Relaxed crystal structures

TlAsO2 (Cc), relaxed in HSE06+D3:
{"group": "Cc", "cell": {"a": 12.534, "b": 5.155, "c": 4.725, "beta": 107.75}, "sites": [["Tl", "4a", 0, 0.2516, 0], ["As", "4a", 0.2385, 0.2853, 0.725], ["O", "4a", 0.0977, 0.2295, 0.58], ["O", "4a", 0.2432, 0.382, 0.0983]]}

TlNO2 (Amm2), relaxed in HSE06+D3:
{"group": "Amm2", "cell": {"a": 3.781, "b": 6.833, "c": 5.746}, "sites": [["Tl", "2a", 0, 0, 0], ["N", "2b", 0.5, 0, 0.5147], ["O", "4e", 0.5, 0.1532, 0.3985]]}

TlBiO2 (C2/c), relaxed in HSE06+D3:
{"group": "C2/c", "cell": {"a": 7.514, "b": 9.962, "c": 5.571, "beta": 130.25}, "sites": [["Tl", "4e", 0, 0.6426, 0.25], ["Bi", "4e", 0, 0.0998, 0.25], ["O", "8f", 0.2271, 0.9849, 0.2294]]}

TlBiS2 (R-3m), relaxed in HSE06+D3:
{"group": "R-3m", "cell": {"a": 4.048, "c": 21.856}, "sites": [["Tl", "3a", 0, 0, 0], ["Bi", "3b", 0, 0, 0.5], ["S", "6c", 0, 0, 0.2378]]}

TlSbO2 (C2/c), relaxed in HSE06+D3:
{"group": "C2/c", "cell": {"a": 7.312, "b": 10.104, "c": 5.381, "beta": 128.61}, "sites": [["Tl", "4e", 0, 0.6483, 0.25], ["Sb", "4e", 0, 0.0897, 0.25], ["O", "8f", 0.2144, 0.9799, 0.2238]]}

TlBiO2 (P4mm), relaxed in HSE06+D3:
{"group": "P4mm", "cell": {"a": 3.872, "c": 5.009}, "sites": [["Tl", "1a", 0, 0, 0.323], ["Bi", "1b", 0.5, 0.5, 0.8258], ["O", "2c", 0.5, 0, 0.0268]]}

TlSbSe2 (P21/m), relaxed in HSE06+D3:
{"group": "P2_1/m", "cell": {"a": 8.79, "b": 4.082, "c": 6.464, "beta": 114.36}, "sites": [["Tl", "2e", 0.7124, 0.25, 0.2913], ["Sb", "2e", 0.209, 0.25, 0.2276], ["Se", "2e", 0.0455, 0.25, 0.7924], ["Se", "2e", 0.5866, 0.25, 0.7836]]}

TlSbS2 (C2/c), relaxed in HSE06+D3:
{"group": "C2/c", "cell": {"a": 9.364, "b": 7.725, "c": 6.793, "beta": 122.12}, "sites": [["Tl", "4e", 0, 0.5898, 0.25], ["Sb", "4e", 0, 0.1083, 0.25], ["S", "8f", 0.1869, 0.9062, 0.2219]]}

TlAsO2 (C2/c), relaxed in HSE06+D3:
{"group": "C2/c", "cell": {"a": 6.764, "b": 10.321, "c": 5.096, "beta": 123.86}, "sites": [["Tl", "4e", 0, 0.6523, 0.25], ["As", "4e", 0, 0.0713, 0.25], ["O", "8f", 0.1988, 0.9689, 0.2195]]}

InSbO2 (Imma), relaxed in HSE06+D3:
{"group": "Imma", "cell": {"a": 5.282, "b": 5.397, "c": 9.628}, "sites": [["In", "4e", 0, 0.25, 0.1032], ["Sb", "4e", 0, 0.25, 0.6487], ["O", "8g", 0.25, 0.5161, 0.25]]}

TlSbO2 (Imma), relaxed in HSE06+D3:
{"group": "Imma", "cell": {"a": 5.382, "b": 5.746, "c": 9.964}, "sites": [["Tl", "4e", 0, 0.25, 0.0999], ["Sb", "4e", 0, 0.25, 0.6584], ["O", "8g", 0.25, 0.5323, 0.25]]}
